Relaxed point defects in Tm3Al5O12 (Ia-3d)

Each is one defect in a periodic cell, named by the atoms that it adds and removes. Nearby atoms may have rearranged, and its site needn't be the most stable one. Unless it was free, the lattice is the bulk crystal's, which may come from another functional.

One interstitial H atom (Al20HO48Tm12, net moment 1 μB), relaxed in r2SCAN with the lattice free:
81
Lattice="-5.958 -5.9562 5.9514 5.9493 -5.9546 -5.9585 5.9446 -5.9475 5.9467" pbc="T T T"
O 7.146 -8.308 -3.336
Al 4.458 -5.969 -2.984
Al 2.973 -2.976 -2.973
O 3.293 -4.777 -2.356
O 5.585 -6.626 -1.776
Tm 5.95 -8.937 -1.492
O 8.307 -9.28 -1.197
O 3.593 -8.586 -1.203
O 2.362 -2.626 -1.192
O 1.774 -6.312 -0.62
O 0.619 -10.131 -0.35
Al 5.949 -11.903 -0.004
Tm 2.97 -10.421 -0.002
Al 8.929 -10.417 -0.003
Al 2.977 -7.444 -0.01
Al -0.003 -5.959 0.001
Al 5.949 -5.96 0.008
Tm 2.963 -4.465 0.012
O 5.328 -10.125 0.351
O 6.577 -7.734 0.353
O 0.621 -4.179 0.355
O 1.781 -12.266 0.611
O 7.729 -11.549 0.618
O 4.169 -6.304 0.614
O 2.36 -8.575 1.186
Tm -0.001 -8.929 1.493
Al 5.951 -8.929 1.483
Al 0.001 -2.979 1.488
O -0.36 -11.343 1.74
O 5.587 -12.526 1.776
O 0.353 -6.577 1.781
O 9.266 -13.109 2.342
O 3.316 -10.711 2.351
O 2.621 -4.752 2.354
O 7.142 -9.547 2.62
O 4.757 -8.305 2.617
O -1.194 -3.602 2.623
Al 2.967 -14.882 2.972
Tm 1.474 -11.914 2.969
Al 4.451 -11.905 2.972
Tm 7.425 -11.913 2.972
Al 2.99 -8.916 2.967
Tm -1.49 -5.954 2.978
Al 1.489 -5.952 2.975
Tm 4.464 -5.943 2.978
Al -2.975 -2.984 2.977
O 7.138 -14.262 3.327
O 1.231 -9.485 3.326
O -1.205 -8.278 3.337
O 3.315 -13.101 3.594
O 2.635 -7.136 3.595
O -3.331 -4.763 3.597
H -0.546 -10.488 3.66
O 5.588 -11.286 4.167
O 6.305 -6.573 4.166
O 0.354 -5.333 4.172
Al 5.943 -14.883 4.463
Al 0 -8.912 4.469
Tm 5.945 -8.934 4.46
O 3.6 -9.281 4.753
O 1.76 -11.548 5.317
O -1.779 -6.303 5.334
O 4.17 -5.597 5.322
O 5.32 -13.688 5.599
O -0.627 -10.107 5.64
O 0.623 -7.723 5.607
Al 2.964 -10.416 5.942
Tm 2.975 -7.439 5.949
Al 5.955 -5.96 5.934
Tm 2.963 -13.395 5.951
Al -2.972 -7.443 5.951
O 5.327 -7.74 6.29
O 4.157 -11.555 6.564
O 2.346 -9.284 7.143
O 3.595 -15.241 7.15
O -2.362 -8.575 7.154
Tm -0.005 -8.918 7.45
O 0.345 -11.29 7.731
O 2.612 -13.102 8.298
Al 1.481 -11.907 8.923
O -1.202 -9.548 9.285
